Relaxed surfaces of NbSe2 (R3m)

Miller indices refer to the conventional cell with roughly a = 3.5 Å, c = 18.9 Å. A slab's termination, or an adsorbate's site, needn't be the most stable one. Unless it was free, the lattice is the bulk crystal's, which may come from another functional.

A (0001) slab with O added as an adsorbate (3 Nb, 1 O and 6 Se atoms), relaxed in RPBE with the first 6 atoms held:
10
Lattice="0 6.0154 0 -5.2095 3.0077 0 0 0 18.1378" pbc="T T F"
Se 0 0 6.126
Se -1.737 3.008 6.126
Se -3.473 6.015 6.126
Nb -3.473 2.005 7.818
Nb 0 2.005 7.818
Nb -1.737 5.013 7.818
Se -1.916 3.102 9.507
Se -3.293 6.11 9.507
Se 0 5.642 9.716
O 0 1.444 9.845

A (0001) slab with O added as an adsorbate (3 Nb, 1 O and 6 Se atoms), relaxed in RPBE with the first 6 atoms held:
10
Lattice="0 6.0154 0 -5.2095 3.0077 0 0 0 18.1378" pbc="T T F"
Se 0 0 6.126
Se -1.737 3.008 6.126
Se -3.473 6.015 6.126
Nb -3.473 2.005 7.818
Nb 0 2.005 7.818
Nb -1.737 5.013 7.818
Se -0.002 0.001 9.466
Se -1.737 3.008 9.516
Se -3.473 6.015 9.516
O -0.007 0.004 11.137

A (0001) slab with O added as an adsorbate (3 Nb, 1 O and 6 Se atoms), relaxed in RPBE with the first 6 atoms held:
10
Lattice="0 6.0154 0 -5.2095 3.0077 0 0 0 18.1378" pbc="T T F"
Se 0 0 6.126
Se -1.737 3.008 6.126
Se -3.473 6.015 6.126
Nb -3.473 2.005 7.818
Nb 0 2.005 7.818
Nb -1.737 5.013 7.818
O 0 4.01 8.167
Se 0 0.274 9.603
Se -1.973 2.871 9.603
Se -3.236 5.879 9.603

A (0001) slab (3 Nb and 6 Se atoms, net moment 1.6 μB), relaxed in RPBE with the first 6 atoms held:
9
Lattice="0 6.0154 0 -5.2095 3.0077 0 0 0 18.1378" pbc="T T F"
Se 0 0 6.126
Se -1.737 3.008 6.126
Se -3.473 6.015 6.126
Nb -3.473 2.005 7.818
Nb 0 2.005 7.818
Nb -1.737 5.013 7.818
Se 0 0 9.511
Se -1.736 3.007 9.512
Se -3.473 6.015 9.512

A (0001) slab with CO added as an adsorbate (1 C, 3 Nb, 1 O and 6 Se atoms, net moment 1.6 μB), relaxed in RPBE with the first 6 atoms held:
11
Lattice="0 6.0154 0 -5.2095 3.0077 0 0 0 18.1378" pbc="T T F"
Se 0 0 6.126
Se -1.737 3.008 6.126
Se -3.473 6.015 6.126
Nb -3.473 2.005 7.818
Nb 0 2.005 7.818
Nb -1.737 5.013 7.818
Se 0 0 9.512
Se -1.737 3.008 9.512
Se -3.473 6.015 9.512
C -1.471 5.66 13.855
O -1.874 6.724 13.921

A (0001) slab with C added as an adsorbate (1 C, 3 Nb and 6 Se atoms), relaxed in RPBE with the first 6 atoms held:
10
Lattice="0 6.0154 0 -5.2095 3.0077 0 0 0 18.1378" pbc="T T F"
Se 0 0 6.126
Se -1.737 3.008 6.126
Se -3.473 6.015 6.126
Nb -3.473 2.005 7.818
Nb 0 2.005 7.818
Nb -1.737 5.013 7.818
Se -0.001 0 9.632
Se -1.732 3.01 9.635
Se -3.472 6.011 9.635
C -3.471 2.004 9.963

A (0001) slab with C added as an adsorbate (1 C, 3 Nb and 6 Se atoms), relaxed in RPBE with the first 6 atoms held:
10
Lattice="0 6.0154 0 -5.2095 3.0077 0 0 0 18.1378" pbc="T T F"
Se 0 0 6.126
Se -1.737 3.008 6.126
Se -3.473 6.015 6.126
Nb -3.473 2.005 7.818
Nb 0 2.005 7.818
Nb -1.737 5.013 7.818
C -1.737 1.003 7.986
Se -5.113 2.952 9.587
Se -1.737 3.119 9.587
Se -3.569 5.96 9.587

A (0001) slab (2 Nb and 4 Se atoms, net moment 0.7 μB), relaxed in RPBE with the first 2 atoms held:
6
Lattice="3.473 0 0 -1.7365 3.0077 0 0 0 24.598" pbc="T T F"
Se 0 0 10.748
Se 0 2.005 13.85
Se 0 0 7.362
Nb 0 2.005 9.056
Nb 1.737 1.003 15.54
Se 0 2.005 17.238

A (0001) slab (2 Nb and 4 Se atoms), relaxed in RPBE with the first 3 atoms held:
6
Lattice="3.473 0 0 -1.7365 3.0077 0 0 0 24.598" pbc="T T F"
Se 0 0 6.112
Nb 0 2.005 7.806
Se 0 0 9.498
Se 0 2.005 13.68
Nb 1.737 1.003 15.369
Se 0 2.005 17.062

A (0001) slab (2 Nb and 4 Se atoms), relaxed in RPBE with the first 3 atoms held:
6
Lattice="3.473 0 0 -1.7365 3.0077 0 0 0 24.598" pbc="T T F"
Se 0 2.005 6.11
Nb 1.737 1.003 7.808
Se 0 2.005 9.498
Se 0 0 14.26
Nb 0 2.005 15.952
Se 0 0 17.644

A (0001) slab with H added as an adsorbate (1 H, 6 Nb and 12 Se atoms, net moment 1.7 μB), relaxed in RPBE with the first 9 atoms held:
19
Lattice="0 6.0154 0 -5.2095 3.0077 0 0 0 24.598" pbc="T T F"
Se 0 0 6.112
Se -1.737 3.008 6.112
Se -3.473 6.015 6.112
Nb -3.473 2.005 7.806
Nb 0 2.005 7.806
Nb -1.737 5.013 7.806
Se 0 0 9.498
Se -1.737 3.008 9.498
Se -3.473 6.015 9.498
Se -3.249 2.152 14.609
Se -4.971 5.134 14.609
Se -1.513 5.142 14.622
Nb -1.526 1.145 16.288
Nb -3.237 4.146 16.323
Nb -4.981 7.129 16.288
Se -3.249 2.093 18.001
Se -5.021 5.163 18.001
Se -1.373 5.223 18.078
H -2.821 4.387 18.187

A (0001) slab with H added as an adsorbate (1 H, 6 Nb and 12 Se atoms, net moment 1.7 μB), relaxed in RPBE with the first 9 atoms held:
19
Lattice="0 6.0154 0 -5.2095 3.0077 0 0 0 24.598" pbc="T T F"
Se 0 0 6.112
Se -1.737 3.008 6.112
Se -3.473 6.015 6.112
Nb -3.473 2.005 7.806
Nb 0 2.005 7.806
Nb -1.737 5.013 7.806
Se 0 0 9.498
Se -1.737 3.008 9.498
Se -3.473 6.015 9.498
Se -5.199 4.998 14.749
Se -1.719 5.011 14.749
Se -3.443 1.988 14.752
Nb -3.46 4 16.428
Nb -5.194 7.012 16.428
Nb -1.709 0.987 16.474
Se -3.505 2.023 18.14
Se -1.718 4.915 18.164
Se -5.116 5.046 18.164
H -1.526 0.881 18.297

A (0001) slab with H added as an adsorbate (1 H, 6 Nb and 12 Se atoms, net moment 1.6 μB), relaxed in RPBE with the first 9 atoms held:
19
Lattice="0 6.0154 0 -5.2095 3.0077 0 0 0 24.598" pbc="T T F"
Se 0 0 6.112
Se -1.737 3.008 6.112
Se -3.473 6.015 6.112
Nb -3.473 2.005 7.806
Nb 0 2.005 7.806
Nb -1.737 5.013 7.806
Se 0 0 9.498
Se -1.737 3.008 9.498
Se -3.473 6.015 9.498
Se -3.426 1.978 14.75
Se 0 2.059 14.75
Se -1.783 4.986 14.75
H 0 0 16.46
Nb -1.681 0.97 16.459
Nb -3.529 3.978 16.459
Nb 0 4.074 16.459
Se -3.426 1.978 18.168
Se 0 2.059 18.168
Se -1.783 4.986 18.168

A (0001) slab (6 Nb and 12 Se atoms), relaxed in RPBE with the first 9 atoms held:
18
Lattice="0 6.0154 0 -5.2095 3.0077 0 0 0 24.598" pbc="T T F"
Se 0 0 6.112
Se -1.737 3.008 6.112
Se -3.473 6.015 6.112
Nb -3.473 2.005 7.806
Nb 0 2.005 7.806
Nb -1.737 5.013 7.806
Se 0 0 9.498
Se -1.737 3.008 9.498
Se -3.473 6.015 9.498
Se -3.312 2.099 14.623
Se -5.048 5.106 14.623
Se -1.575 5.106 14.623
Nb -1.576 1.096 16.316
Nb -3.312 4.103 16.317
Nb -5.048 7.11 16.316
Se -3.312 2.098 18.01
Se -5.049 5.105 18.01
Se -1.576 5.106 18.01

A (0001) slab with N added as an adsorbate (1 N, 6 Nb and 12 Se atoms, net moment 1.6 μB), relaxed in RPBE with the first 9 atoms held:
19
Lattice="0 6.0154 0 -5.2095 3.0077 0 0 0 24.598" pbc="T T F"
Se 0 0 6.112
Se -1.737 3.008 6.112
Se -3.473 6.015 6.112
Nb -3.473 2.005 7.806
Nb 0 2.005 7.806
Nb -1.737 5.013 7.806
Se 0 0 9.498
Se -1.737 3.008 9.498
Se -3.473 6.015 9.498
Se -3.49 2.015 14.597
Se -5.193 5.022 14.597
Se -1.737 4.994 14.597
Nb -1.737 1.003 16.253
Nb -3.473 4.01 16.301
Nb 0 4.01 16.301
Se -3.55 2.05 18.082
Se -1.737 4.924 18.082
Se -5.132 5.058 18.082
N -1.737 1.003 18.357

A (0001) slab with N added as an adsorbate (1 N, 6 Nb and 12 Se atoms, net moment 1.6 μB), relaxed in RPBE with the first 9 atoms held:
19
Lattice="0 6.0154 0 -5.2095 3.0077 0 0 0 24.598" pbc="T T F"
Se -3.473 2.005 6.11
Se 0 2.005 6.11
Se -1.737 5.013 6.11
Nb -1.737 1.003 7.808
Nb -3.473 4.01 7.808
Nb 0 4.01 7.808
Se -3.473 2.005 9.498
Se 0 2.005 9.498
Se -1.737 5.013 9.498
Se -5.129 2.961 14.525
Se -1.737 3.101 14.525
Se -3.554 5.969 14.525
N -1.737 1.003 16.292
Nb -3.52 2.032 16.296
Nb -5.162 5.04 16.296
Nb -1.737 4.958 16.296
Se -5.13 2.962 18.068
Se -1.737 3.1 18.068
Se -3.553 5.969 18.068

A (0001) slab with Cl added as an adsorbate (1 Cl, 6 Nb and 12 Se atoms, net moment 1.7 μB), relaxed in RPBE with the first 9 atoms held:
19
Lattice="0 6.0154 0 -5.2095 3.0077 0 0 0 24.598" pbc="T T F"
Se 0 0 6.112
Se -1.737 3.008 6.112
Se -3.473 6.015 6.112
Nb -3.473 2.005 7.806
Nb 0 2.005 7.806
Nb -1.737 5.013 7.806
Se 0 0 9.498
Se -1.737 3.008 9.498
Se -3.473 6.015 9.498
Se -3.412 1.97 14.475
Se -1.676 4.978 14.475
Se -5.149 4.978 14.65
Nb -3.311 3.917 16.205
Nb -1.777 6.925 16.205
Nb -5.149 7.1 16.205
Se -5.149 4.978 17.7
Se -3.412 1.97 17.932
Se -1.676 4.978 17.932
Cl -5.149 4.978 19.947

A (0001) slab with S added as an adsorbate (6 Nb, 1 S and 12 Se atoms), relaxed in RPBE with the first 9 atoms held:
19
Lattice="0 6.0154 0 -5.2095 3.0077 0 0 0 24.598" pbc="T T F"
Se 0 0 6.112
Se -1.737 3.008 6.112
Se -3.473 6.015 6.112
Nb -3.473 2.005 7.806
Nb 0 2.005 7.806
Nb -1.737 5.013 7.806
Se 0 0 9.498
Se -1.737 3.008 9.498
Se -3.473 6.015 9.498
Se -3.473 2.005 14.451
Se 0 2.005 14.451
Se -1.737 5.013 14.599
Nb -1.737 1.088 16.174
Nb -3.547 3.967 16.174
Nb -5.135 6.975 16.174
Se -1.737 5.013 17.793
Se -3.473 2.005 17.894
Se 0 2.005 17.894
S -1.737 5.013 19.91

A (0001) slab with S added as an adsorbate (6 Nb, 1 S and 12 Se atoms, net moment 1 μB), relaxed in RPBE with the first 9 atoms held:
19
Lattice="0 6.0154 0 -5.2095 3.0077 0 0 0 24.598" pbc="T T F"
Se -3.473 2.005 6.11
Se 0 2.005 6.11
Se -1.737 5.013 6.11
Nb -1.737 1.003 7.808
Nb -3.473 4.01 7.808
Nb 0 4.01 7.808
Se -3.473 2.005 9.498
Se 0 2.005 9.498
Se -1.737 5.013 9.498
Se -1.737 2.959 14.536
Se -3.473 5.967 14.536
Se 0 5.967 14.684
Nb 0 2.042 16.259
Nb -1.811 4.921 16.259
Nb -3.399 7.929 16.259
Se 0 5.967 17.877
Se -1.736 2.959 17.979
Se -3.473 5.967 17.979
S 0 5.967 19.994

A (0001) slab (6 Nb and 12 Se atoms, net moment 1.6 μB), relaxed in RPBE with the first 9 atoms held:
18
Lattice="0 6.0154 0 -5.2095 3.0077 0 0 0 24.598" pbc="T T F"
Se 0 0 6.112
Se -1.737 3.008 6.112
Se -3.473 6.015 6.112
Nb -3.473 2.005 7.806
Nb 0 2.005 7.806
Nb -1.737 5.013 7.806
Se 0 0 9.498
Se -1.737 3.008 9.498
Se -3.473 6.015 9.498
Se -3.473 2.005 14.506
Se 0 2.005 14.506
Se -1.737 5.013 14.507
Nb -1.737 1.003 16.196
Nb -3.473 4.01 16.196
Nb 0 4.01 16.196
Se -3.473 2.005 17.887
Se 0 2.005 17.887
Se -1.737 5.013 17.886
